Relaxed structures from a DFT study of a Si vacancy near the interface of SiO2 on Si0.75Ge0.25(001) strained to Si

They can include metastable forms and reference structures, such as a clean host or a free molecule. Learned potentials proposed many of the starting structures, and made any amorphous part.

A periodic cell (Ge20H6O69Si112, charge -3, net moment 1 μB), relaxed in r2SCAN:
207
Lattice="10.8886 0 0 0 10.8886 0 0.5327 0.1803 30.2467" pbc="T T T"
O 2.794 8.21 0.174
O 8.297 2.72 0.263
Si 4.39 4.114 0.695
Si 1.64 7.116 0.654
Si 3.903 9.344 0.686
Si 1.25 1.324 0.817
Si 7.222 1.585 0.829
Si 7.425 7.436 0.812
Si 9.121 9.148 0.823
Si 9.398 3.791 0.894
Si 2.789 5.419 1.887
Si 2.815 0.073 2.03
Si 8.274 5.549 1.996
Si 0.078 8.219 2.022
Si 5.566 8.274 2.017
Si 5.655 2.787 2.114
Si 8.257 10.875 2.179
Si 10.83 2.592 2.281
Si 1.462 4.063 3.347
Si 4.181 6.807 3.286
Si 4.261 1.357 3.411
Si 9.667 6.816 3.415
Si 1.451 9.576 3.392
Si 7.024 4.136 3.452
Si 6.777 9.655 3.54
Si 9.471 1.328 3.674
Si 2.88 2.752 4.704
Ge 5.522 5.451 4.731
Si 2.883 8.21 4.696
Si 8.272 8.232 4.736
Ge 0.098 5.391 4.797
Ge 10.957 10.835 4.872
Ge 5.746 0.341 5.088
Ge 7.914 2.567 5.114
Si 4.277 3.991 6.146
Si 9.595 3.997 6.147
Ge 1.554 6.815 6.12
Si 4.24 9.575 6.076
Ge 1.519 1.392 6.158
Ge 6.942 6.833 6.152
Si 9.545 9.528 6.254
Si 5.806 2.531 7.282
Si 8.122 0.157 7.432
Si 10.987 2.716 7.549
Si 2.919 5.394 7.513
Si 8.32 5.409 7.515
Si 5.55 8.222 7.51
Si 11.005 8.156 7.513
Si 2.887 10.863 7.507
Si 4.293 1.402 8.757
Si 6.942 3.99 8.8
Si 6.98 9.553 8.842
Si 9.607 1.304 8.863
Si 1.535 4.034 8.863
Si 4.233 6.814 8.875
Si 9.662 6.783 8.866
Si 1.502 9.51 8.859
Si 2.943 2.703 10.203
Si 8.321 2.724 10.243
Ge 5.608 5.387 10.224
Ge 11.026 5.382 10.24
Si 2.87 8.181 10.243
Si 8.301 8.155 10.196
Ge 5.542 10.89 10.214
Ge 11.011 10.856 10.263
Ge 1.577 1.351 11.638
Si 4.242 4.047 11.65
Ge 1.529 6.776 11.646
Si 9.615 9.46 11.616
Si 4.191 9.555 11.647
Ge 6.907 1.395 11.662
Si 9.674 4.036 11.668
Ge 6.997 6.794 11.659
Si 11.069 2.695 13.009
Si 2.933 5.409 13.033
Si 10.95 8.091 12.984
Si 5.577 8.211 12.959
Si 8.244 10.809 12.963
Si 5.553 2.76 13.131
Si 8.355 5.403 13.07
Si 2.884 10.886 13.11
Si 9.632 1.274 14.227
Si 4.281 6.873 14.342
Si 1.435 9.419 14.293
Si 1.574 4.037 14.38
Si 6.892 9.508 14.401
Si 4.203 1.401 14.542
Si 6.996 4.107 14.476
Si 9.659 6.78 14.473
Si 10.907 10.731 15.568
Si 8.388 2.628 15.684
Si 2.815 8.139 15.683
Ge 11.11 5.396 15.792
Ge 5.781 5.716 15.814
Si 8.277 8.196 15.785
Si 3.038 2.954 15.924
Ge 5.601 10.901 15.893
O 1.075 0.838 16.343
Si 10.086 3.607 16.958
Si 7.319 1.142 17.141
Si 4.221 4.585 17.058
Si 1.829 6.552 17.106
Si 3.972 9.593 17.077
Si 9.422 9.733 17.067
Si 0.816 2.002 17.433
O 2.326 2.61 17.438
Ge 6.938 7.161 17.488
O 3.045 5.588 17.652
O 8.389 10.886 17.662
H 3.051 10.507 17.814
O 5.031 3.965 18.341
H 9.666 3.971 18.327
O 1.117 7.182 18.442
O 10.01 8.953 18.404
O 6.829 1.996 18.46
Si 5.345 8.548 18.598
O 11.216 1.25 18.793
Si 6.333 3.396 19.094
O 7.558 4.467 19.177
O 9.595 6.41 19.213
Si 10.643 7.66 19.151
Si 8.006 6.031 19.376
O 5.937 9.841 19.466
O 4.757 7.533 19.774
Si 10.914 1.255 20.366
O 5.845 3.108 20.602
O 9.322 1.194 20.735
O 11.049 8.139 20.651
Si 5.63 10.413 20.948
O 4.635 0.795 21.014
O 0.654 2.61 20.956
O 7.745 6.334 20.978
O 0.686 10.787 20.98
O 3.251 2.983 21.237
Si 4.563 7.678 21.375
Si 4.712 2.354 21.455
Si 10.917 9.438 21.598
O 7.022 10.911 21.581
O 1.586 4.977 21.66
O 3.039 7.277 21.743
Si 8.582 0.256 21.843
Si 1.786 3.358 21.82
O 4.922 9.211 21.789
O 9.332 9.709 21.839
O 5.521 6.69 22.215
Si 7.02 6.125 22.415
Si 2.324 6.09 22.577
O 6.98 4.564 22.874
O 5.197 2.542 22.992
O 0.755 9.172 23.008
O 8.733 0.944 23.289
O 1.56 2.836 23.329
O 3.461 5.263 23.376
O 7.712 6.972 23.613
O 1.319 6.712 23.669
Si 6.192 3.51 23.834
H 1.986 3.266 24.079
Si 0.649 8.086 24.198
O 10.005 7.774 24.517
Si 8.086 1.209 24.743
O 7.199 2.563 24.663
O 5.327 4.366 24.9
Si 3.91 5.133 24.919
Si 8.568 7.235 24.968
O 7.177 10.812 25.168
O 1.37 8.653 25.503
O 2.732 4.231 25.576
O 4.045 6.596 25.569
O 9.323 1.463 25.743
O 8.718 5.834 25.772
O 7.929 8.385 25.919
O 5.417 8.851 25.976
H 2.82 10.617 26.13
Si 6.861 9.58 26.196
O 0.741 2.722 26.406
Si 4.526 7.678 26.686
Si 2.12 9.459 26.697
Si 10.14 2.256 26.895
Si 2.018 3.591 26.893
O 9.323 3.624 27.211
Si 8.954 5.207 27.26
O 3.218 8.407 27.3
O 3.104 2.632 27.59
O 5.265 4.174 27.659
O 6.905 10.214 27.679
O 5.386 6.847 27.776
O 1.036 9.969 27.772
O 1.608 4.808 27.851
O 10.175 6.036 27.946
O 5.358 1.465 27.985
O 10.321 1.201 28.101
O 7.576 5.382 28.066
Si 4.556 2.838 28.286
Si 5.996 5.457 28.372
Si 6.13 0.258 28.779
Si 11.018 10.805 28.842
Si 0.558 5.543 28.852
O 1.357 6.756 29.545
O 9.921 9.805 29.474
H 7.661 7.416 29.613
O 5.066 10.211 29.553
O 7.202 0.964 29.735
O 4.405 3.142 29.854
O 10.88 4.449 29.874
O 1.036 0.432 30.048
O 5.737 5.375 29.959
H 2.307 2.542 30.161

A periodic cell (Ge20H6O69Si112, charge -3, net moment 1 μB), relaxed in r2SCAN:
207
Lattice="10.8886 0 0 0 10.8886 0 0.5327 0.1803 30.2467" pbc="T T T"
H 1.735 2.517 0.153
O 8.293 2.705 0.233
O 2.768 8.208 0.172
Si 4.378 4.091 0.71
Si 1.625 7.104 0.659
Si 7.436 7.457 0.728
Si 3.88 9.345 0.667
Si 7.209 1.584 0.811
Si 9.142 9.161 0.801
Si 1.199 1.371 0.913
Si 9.375 3.785 0.889
Si 2.758 5.387 1.892
Si 8.229 5.559 1.93
Si 5.549 8.219 1.948
Si 2.81 0.08 2.037
Si 0.071 8.209 2.027
Si 5.714 2.833 2.133
Si 8.267 10.881 2.156
Si 10.697 2.568 2.379
Si 4.206 6.748 3.267
Si 4.269 1.404 3.376
Si 1.413 4.034 3.359
Si 9.658 6.766 3.378
Si 1.459 9.568 3.38
Si 6.809 9.557 3.433
Si 7.224 4.066 3.465
Si 9.276 1.34 3.797
Si 2.869 2.75 4.709
Ge 5.618 5.385 4.682
Si 2.884 8.17 4.675
Si 8.286 8.182 4.706
Ge 10.893 5.308 4.824
Ge 10.935 10.857 4.837
Ge 5.657 0.14 4.891
Ge 7.488 1.698 5.856
Si 9.399 3.823 6.061
Si 4.252 4.052 6.117
Ge 1.521 6.77 6.084
Ge 6.954 6.81 6.141
Si 4.208 9.54 6.097
Ge 1.492 1.402 6.152
Si 9.631 9.442 6.202
Si 5.716 2.712 7.385
Si 10.966 2.775 7.509
Si 2.906 5.417 7.495
Si 8.355 5.388 7.48
Si 0.156 8.118 7.512
Si 5.56 8.202 7.497
Si 2.873 10.882 7.494
Si 8.326 10.927 7.473
Si 4.281 1.405 8.762
Si 1.54 4.039 8.846
Si 6.971 4.071 8.848
Si 9.671 6.771 8.847
Si 6.963 9.556 8.828
Si 9.684 1.351 8.886
Si 4.226 6.82 8.868
Si 1.514 9.508 8.852
Si 2.95 2.724 10.196
Si 8.329 2.735 10.24
Ge 5.599 5.42 10.246
Ge 11.038 5.385 10.23
Si 2.877 8.19 10.24
Si 8.325 8.173 10.167
Ge 5.554 10.911 10.21
Ge 11.033 10.851 10.272
Ge 1.587 1.372 11.632
Ge 1.532 6.786 11.643
Ge 7.005 6.831 11.648
Si 9.619 9.469 11.615
Si 4.196 9.57 11.636
Ge 6.918 1.412 11.665
Si 4.244 4.056 11.654
Si 9.682 4.051 11.662
Si 11.068 2.71 13.003
Si 2.933 5.418 13.031
Si 10.952 8.101 12.98
Si 5.58 8.233 12.955
Si 8.249 10.819 12.96
Si 5.557 2.776 13.13
Si 8.361 5.422 13.054
Si 2.889 10.898 13.099
Si 9.638 1.285 14.221
Si 4.287 6.883 14.333
Si 1.44 9.431 14.284
Si 1.577 4.044 14.377
Si 6.897 9.52 14.398
Si 4.206 1.415 14.534
Si 7.004 4.124 14.465
Si 9.663 6.792 14.466
Si 10.911 10.739 15.56
Si 8.397 2.641 15.673
Si 2.819 8.149 15.672
Ge 11.11 5.401 15.785
Ge 5.784 5.725 15.806
Si 8.279 8.204 15.779
Si 3.04 2.963 15.917
Ge 5.6 10.911 15.884
O 1.075 0.847 16.337
Si 10.091 3.614 16.957
Si 4.223 4.595 17.049
Si 7.322 1.156 17.126
Si 1.83 6.562 17.093
Si 3.973 9.601 17.069
Si 9.424 9.742 17.058
Si 0.821 2.009 17.431
O 2.332 2.617 17.432
Ge 6.94 7.171 17.485
O 3.047 5.6 17.639
O 8.389 10.897 17.647
H 3.05 10.515 17.803
O 5.033 3.98 18.335
H 9.664 3.981 18.323
O 6.831 2.01 18.445
O 1.117 7.194 18.428
O 10.009 8.964 18.397
Si 5.343 8.554 18.594
O 0.335 1.257 18.791
Si 6.334 3.406 19.087
Si 10.645 7.67 19.141
O 7.558 4.477 19.175
O 9.597 6.42 19.204
Si 8.008 6.04 19.374
O 5.931 9.849 19.46
O 4.754 7.54 19.77
Si 10.917 1.26 20.363
O 5.846 3.108 20.592
O 11.056 8.146 20.641
O 9.324 1.198 20.728
Si 5.627 10.418 20.943
O 4.631 0.8 21.013
O 0.655 2.616 20.956
O 7.752 6.344 20.977
O 0.688 10.792 20.979
O 3.252 2.994 21.228
Si 4.711 2.36 21.449
Si 4.565 7.681 21.372
Si 10.918 9.441 21.592
O 7.022 10.917 21.569
O 1.582 4.98 21.674
O 3.044 7.273 21.745
Si 8.582 0.257 21.832
Si 1.788 3.361 21.821
O 4.922 9.215 21.785
O 9.331 9.709 21.824
O 5.526 6.695 22.21
Si 7.025 6.13 22.413
Si 2.331 6.09 22.586
O 6.984 4.567 22.865
O 5.196 2.551 22.985
O 0.752 9.171 23.003
O 8.735 0.938 23.281
O 1.571 2.825 23.326
O 3.466 5.257 23.382
O 7.713 6.972 23.617
O 1.337 6.722 23.684
Si 6.197 3.514 23.826
H 2.003 3.247 24.078
Si 0.651 8.092 24.2
O 10.009 7.763 24.512
O 7.204 2.563 24.649
Si 8.084 1.206 24.732
O 5.341 4.37 24.9
Si 3.917 5.124 24.924
Si 8.57 7.238 24.971
O 7.166 10.814 25.157
O 1.357 8.676 25.506
O 2.752 4.207 25.583
O 4.04 6.588 25.573
O 9.319 1.457 25.734
O 8.713 5.846 25.79
O 7.94 8.399 25.914
O 5.423 8.836 25.965
H 2.859 10.615 26.081
Si 6.857 9.582 26.186
O 0.729 2.732 26.379
Si 4.525 7.675 26.684
Si 2.142 9.482 26.678
Si 10.133 2.263 26.878
Si 2.001 3.593 26.891
O 9.308 3.623 27.197
Si 8.928 5.201 27.273
O 3.221 8.417 27.289
O 3.053 2.629 27.635
O 5.207 4.173 27.667
O 6.889 10.218 27.669
O 1.573 4.827 27.819
O 5.369 6.844 27.785
O 1.09 10.031 27.764
O 5.325 1.459 27.965
O 10.13 6.02 28
O 10.323 1.22 28.09
O 7.537 5.349 28.059
Si 4.522 2.825 28.299
Si 5.961 5.444 28.378
Si 6.104 0.259 28.763
Si 11.071 10.861 28.836
Si 0.54 5.523 28.867
H 7.672 7.461 29.525
O 10 9.841 29.476
O 5.04 10.207 29.533
O 1.341 6.738 29.555
O 7.17 0.967 29.723
O 4.414 3.099 29.875
O 10.912 4.401 29.887
O 1.106 0.543 30.004
O 5.706 5.361 29.964

A periodic cell (Ge20H6O69Si112, charge -3, net moment 1 μB), relaxed in r2SCAN:
207
Lattice="10.8886 0 0 0 10.8886 0 0.5327 0.1803 30.2467" pbc="T T T"
O 2.801 8.189 0.17
O 8.356 2.73 0.279
Si 4.243 4.069 0.702
Si 1.654 7.086 0.661
Si 7.381 7.518 0.672
Si 9.148 9.133 0.713
Si 3.888 9.341 0.68
Si 7.244 1.596 0.764
H 1.234 2.569 0.91
Si 9.319 3.87 1.031
Si 0.95 1.149 1.22
Si 8.172 5.689 1.882
Si 5.665 2.792 2.034
Si 2.723 5.385 1.96
Si 0.087 8.21 1.986
Si 5.566 8.272 1.976
Si 2.818 0.023 2.072
Si 8.309 10.851 2.054
Si 10.155 1.071 2.921
Si 9.721 3.293 3.321
Si 7.206 4.047 3.309
Si 4.298 6.693 3.262
Si 4.252 1.419 3.361
Si 1.306 4.079 3.405
Si 9.677 6.81 3.371
Si 1.585 9.424 3.407
Si 6.88 9.614 3.44
Si 2.86 2.808 4.673
Ge 5.703 5.337 4.683
Si 3.042 8.121 4.692
Si 8.326 8.219 4.7
Ge 0.217 10.799 4.764
Ge 5.676 0.192 4.864
Ge 0.187 5.549 4.896
Ge 7.323 1.741 5.938
Si 9.637 3.893 5.913
Ge 1.576 1.389 6.115
Si 4.265 4.063 6.113
Ge 7.006 6.814 6.112
Si 4.292 9.558 6.103
Ge 1.646 6.928 6.191
Si 9.642 9.54 6.15
Si 5.686 2.72 7.436
Si 8.392 5.33 7.383
Si 8.313 0.096 7.45
Si 0.143 2.751 7.452
Si 2.951 5.445 7.517
Si 0.167 8.23 7.517
Si 5.619 8.198 7.498
Si 2.92 10.873 7.495
Si 4.288 1.395 8.795
Si 1.56 4.053 8.82
Si 7.003 4.089 8.83
Si 9.703 6.757 8.77
Si 7.009 9.566 8.823
Si 9.698 1.391 8.854
Si 4.269 6.845 8.882
Si 1.54 9.555 8.876
Si 8.367 8.157 10.128
Si 2.955 2.738 10.191
Si 8.357 2.76 10.226
Ge 5.643 5.444 10.242
Ge 11.065 5.409 10.199
Si 2.905 8.213 10.236
Ge 5.592 10.91 10.213
Ge 11.045 10.898 10.261
Ge 1.601 1.396 11.637
Si 4.273 4.067 11.636
Si 9.71 4.076 11.644
Ge 1.567 6.795 11.634
Ge 7.042 6.853 11.643
Si 9.652 9.467 11.585
Si 4.221 9.583 11.638
Ge 6.957 1.424 11.66
Si 5.604 8.244 12.949
Si 8.286 10.808 12.936
Si 11.088 2.738 12.996
Si 2.969 5.417 13.021
Si 8.388 5.436 13.042
Si 10.978 8.114 12.962
Si 5.57 2.785 13.114
Si 2.912 10.91 13.092
Si 9.662 1.289 14.198
Si 4.312 6.89 14.325
Si 1.464 9.44 14.273
Si 1.608 4.057 14.37
Si 7.02 4.135 14.444
Si 6.924 9.531 14.388
Si 4.218 1.436 14.524
Si 9.684 6.812 14.453
Si 10.925 10.744 15.54
Si 8.413 2.645 15.639
Si 2.838 8.156 15.658
Ge 11.129 5.413 15.766
Ge 5.803 5.729 15.797
Si 8.299 8.213 15.769
Si 3.056 2.974 15.914
Ge 5.613 10.921 15.866
O 1.088 0.852 16.323
Si 10.102 3.623 16.927
Si 4.239 4.608 17.044
Si 9.439 9.755 17.044
Si 7.335 1.169 17.106
Si 1.841 6.573 17.084
Si 3.992 9.603 17.058
Si 0.829 2.016 17.414
O 2.341 2.624 17.427
Ge 6.963 7.171 17.484
O 3.064 5.616 17.632
O 8.402 10.911 17.63
H 3.072 10.518 17.793
O 5.051 4.001 18.333
H 9.657 3.995 18.287
O 6.85 2.029 18.424
O 1.124 7.201 18.421
O 10.019 8.975 18.387
Si 5.361 8.553 18.585
O 0.335 1.262 18.774
Si 6.349 3.417 19.082
Si 10.655 7.686 19.138
O 7.575 4.484 19.197
O 9.607 6.439 19.231
Si 8.02 6.049 19.399
O 5.941 9.856 19.448
O 4.786 7.542 19.775
Si 10.911 1.283 20.344
O 5.851 3.106 20.583
O 11.073 8.176 20.634
O 9.318 1.222 20.712
O 0.644 2.648 20.922
Si 5.622 10.436 20.923
O 4.614 0.809 20.979
O 7.766 6.335 21.013
O 0.681 10.824 20.985
O 3.244 3.016 21.19
Si 4.695 2.368 21.42
Si 4.583 7.697 21.373
Si 10.911 9.467 21.586
O 7.01 10.95 21.554
O 1.577 5.004 21.663
O 3.062 7.281 21.74
Si 8.573 0.28 21.811
Si 1.781 3.382 21.789
O 4.922 9.237 21.775
O 9.32 9.73 21.801
O 5.544 6.734 22.241
Si 7.027 6.128 22.445
Si 2.334 6.106 22.577
O 6.937 4.563 22.885
O 5.155 2.546 22.967
O 0.724 9.196 23.009
O 8.725 0.954 23.266
O 1.566 2.828 23.29
O 3.452 5.253 23.379
O 1.351 6.753 23.677
O 7.726 6.921 23.68
Si 6.146 3.499 23.827
H 1.967 3.26 24.05
Si 0.649 8.112 24.202
O 10.019 7.752 24.535
O 7.157 2.544 24.642
Si 8.045 1.193 24.709
O 5.282 4.325 24.92
Si 3.876 5.116 24.928
Si 8.588 7.23 25.023
O 7.133 10.788 25.106
O 1.35 8.706 25.509
O 2.677 4.252 25.598
O 4.025 6.582 25.565
O 9.254 1.426 25.745
O 8.758 5.879 25.904
O 7.953 8.412 25.937
O 5.429 8.805 25.952
H 2.921 10.606 26.023
Si 6.846 9.58 26.166
O 0.665 2.721 26.295
Si 4.519 7.659 26.675
Si 2.179 9.508 26.653
Si 10.095 2.244 26.857
Si 1.925 3.56 26.865
O 9.274 3.592 27.221
O 3.23 8.424 27.279
Si 8.896 5.164 27.365
O 2.979 2.562 27.563
O 6.857 10.258 27.631
O 5.105 4.142 27.694
O 5.345 6.816 27.781
O 1.181 10.11 27.759
O 1.468 4.707 27.884
O 10.339 1.228 28.077
O 5.253 1.467 28.05
O 7.464 5.271 28.086
O 10.059 5.91 28.219
Si 4.391 2.807 28.322
Si 5.887 5.403 28.387
Si 6.107 0.273 28.765
Si 11.12 10.894 28.824
Si 0.533 5.436 28.998
O 10.064 9.824 29.411
H 7.577 7.434 29.494
O 1.397 6.677 29.558
O 5.099 10.194 29.57
O 7.229 0.993 29.658
O 4.13 3.13 29.88
O 1.115 0.616 30.01
O 5.602 5.325 29.968
O 11.028 4.376 30.145

A periodic cell (Ge20H6O69Si112, charge -3, net moment 1 μB), relaxed in r2SCAN:
207
Lattice="10.8886 0 0 0 10.8886 0 0.5327 0.1803 30.2467" pbc="T T T"
O 8.192 2.75 0.122
O 2.8 8.15 0.181
Si 3.882 9.325 0.645
Si 7.206 1.55 0.717
H 1.399 2.601 0.666
Si 4.301 4.075 0.697
Si 1.663 7.043 0.696
Si 7.509 7.435 0.745
Si 9.204 9.17 0.773
Si 9.36 3.569 1.009
Si 0.979 1.272 1.156
Si 8.366 5.543 1.934
Si 5.63 8.279 1.929
Si 2.796 0.048 2.037
Si 5.671 2.752 2.047
Si 2.786 5.372 1.971
Si 0.131 8.222 2.011
Si 8.438 0.103 2.054
Si 10.072 1.819 2.724
Si 1.38 3.899 3.238
Si 4.278 6.792 3.24
Si 7.042 4.175 3.341
Si 6.981 9.646 3.349
Si 4.234 1.405 3.355
Si 9.738 6.801 3.382
Si 1.522 9.531 3.42
Si 8.59 2.809 4.503
Ge 0.091 0.154 4.581
Si 2.892 2.812 4.683
Ge 0.247 5.408 4.718
Ge 5.608 5.467 4.72
Si 2.969 8.171 4.66
Si 8.375 8.244 4.678
Ge 5.618 0.061 4.764
Ge 7.156 1.481 6.004
Ge 1.562 1.386 6.081
Si 4.263 4.09 6.113
Si 9.732 4.09 6.113
Ge 1.616 6.842 6.107
Ge 7.025 6.879 6.105
Si 4.254 9.531 6.113
Si 9.738 9.598 6.06
Si 5.703 2.781 7.432
Si 0.195 8.23 7.439
Si 0.196 2.745 7.492
Si 2.951 5.456 7.514
Si 8.391 5.462 7.472
Si 5.623 8.217 7.502
Si 2.921 10.909 7.477
Si 8.396 10.924 7.465
Si 4.309 1.413 8.777
Si 1.583 4.08 8.847
Si 7.04 4.109 8.845
Si 9.745 6.849 8.807
Si 1.564 9.543 8.835
Si 7.014 9.576 8.833
Si 9.715 1.404 8.864
Si 4.276 6.853 8.877
Si 2.98 2.752 10.193
Si 8.379 2.771 10.24
Ge 0.191 5.439 10.21
Ge 5.646 5.448 10.241
Si 2.919 8.225 10.227
Si 8.382 8.195 10.158
Ge 5.609 10.94 10.213
Ge 11.064 10.879 10.24
Ge 1.618 1.391 11.617
Si 4.288 4.076 11.644
Si 9.73 4.093 11.648
Ge 1.589 6.817 11.642
Ge 7.053 6.859 11.639
Si 9.668 9.492 11.606
Si 4.235 9.598 11.626
Ge 6.972 1.443 11.671
Si 5.612 8.254 12.938
Si 8.299 10.826 12.946
Si 11.107 2.741 12.98
Si 2.982 5.428 13.019
Si 8.4 5.444 13.041
Si 10.991 8.127 12.965
Si 5.582 2.796 13.118
Si 2.925 10.914 13.083
Si 9.68 1.304 14.196
Si 4.323 6.902 14.321
Si 1.479 9.449 14.271
Si 1.625 4.057 14.358
Si 7.035 4.145 14.447
Si 9.695 6.823 14.45
Si 6.936 9.534 14.383
Si 4.227 1.44 14.519
Si 10.934 10.748 15.531
Si 8.427 2.655 15.634
Ge 11.141 5.415 15.748
Si 2.851 8.164 15.652
Ge 5.813 5.739 15.791
Si 8.307 8.217 15.765
Si 3.065 2.977 15.906
Ge 5.622 10.922 15.856
O 1.096 0.859 16.313
Si 10.114 3.634 16.921
Si 4.247 4.613 17.034
Si 9.449 9.759 17.035
Si 7.345 1.172 17.093
Si 1.849 6.576 17.069
Si 4.005 9.606 17.056
Si 0.837 2.021 17.405
O 2.349 2.629 17.419
Ge 6.973 7.17 17.481
O 3.07 5.619 17.619
O 8.411 10.915 17.618
H 3.083 10.522 17.788
O 5.059 4.005 18.323
H 9.676 4.013 18.28
O 6.852 2.028 18.41
O 1.126 7.201 18.402
O 10.024 8.977 18.379
Si 5.369 8.546 18.584
O 0.339 1.267 18.763
Si 6.353 3.414 19.073
Si 10.661 7.686 19.127
O 7.583 4.476 19.188
O 9.612 6.439 19.223
Si 8.027 6.04 19.395
O 5.956 9.845 19.446
O 4.792 7.535 19.772
Si 10.918 1.282 20.334
O 5.85 3.098 20.571
O 11.086 8.174 20.62
O 9.326 1.218 20.704
O 0.65 2.647 20.913
Si 5.635 10.425 20.921
O 4.623 0.796 20.97
O 7.776 6.317 21.009
O 0.692 10.822 20.967
O 3.248 3.001 21.188
Si 4.701 2.354 21.413
Si 4.595 7.684 21.373
O 7.023 10.943 21.549
Si 10.928 9.466 21.572
O 1.587 4.997 21.658
O 3.075 7.271 21.743
Si 8.586 0.274 21.806
Si 1.787 3.376 21.787
O 4.939 9.224 21.774
O 9.336 9.725 21.791
O 5.555 6.715 22.235
Si 7.037 6.106 22.441
Si 2.34 6.098 22.579
O 6.944 4.541 22.879
O 5.165 2.526 22.958
O 0.749 9.196 22.99
O 8.738 0.945 23.261
O 1.566 2.819 23.284
O 3.449 5.238 23.385
O 1.35 6.749 23.669
O 7.74 6.893 23.675
Si 6.154 3.477 23.823
H 1.959 3.249 24.051
Si 0.658 8.116 24.186
O 10.019 7.779 24.505
O 7.162 2.52 24.639
Si 8.053 1.169 24.704
O 5.286 4.303 24.912
Si 3.876 5.086 24.933
Si 8.609 7.216 25.011
O 7.141 10.757 25.081
O 1.357 8.705 25.495
O 2.681 4.21 25.597
O 4.015 6.548 25.58
O 9.257 1.394 25.747
O 8.828 5.869 25.886
O 7.948 8.38 25.929
O 5.422 8.773 25.918
H 2.924 10.604 26.024
Si 6.839 9.548 26.138
O 0.669 2.688 26.311
Si 2.18 9.503 26.647
Si 4.514 7.643 26.67
Si 10.092 2.215 26.863
Si 1.922 3.543 26.876
O 9.274 3.571 27.199
Si 8.913 5.145 27.348
O 3.228 8.415 27.27
O 2.97 2.564 27.604
O 6.829 10.227 27.602
O 5.097 4.148 27.681
O 1.175 10.098 27.749
O 5.34 6.82 27.79
O 1.464 4.71 27.871
O 5.24 1.455 27.992
O 7.462 5.279 28.017
O 10.322 1.199 28.089
O 10.052 5.874 28.246
Si 4.406 2.803 28.315
Si 5.9 5.401 28.366
Si 6.048 0.236 28.717
Si 11.128 10.876 28.833
Si 0.515 5.365 29.023
O 10.095 9.795 29.443
O 5.012 10.159 29.49
O 1.361 6.593 29.641
H 7.756 7.364 29.552
O 7.134 0.927 29.662
O 4.222 3.11 29.885
O 1.132 0.604 30.007
O 5.669 5.312 29.957
O 10.996 4.234 30.092
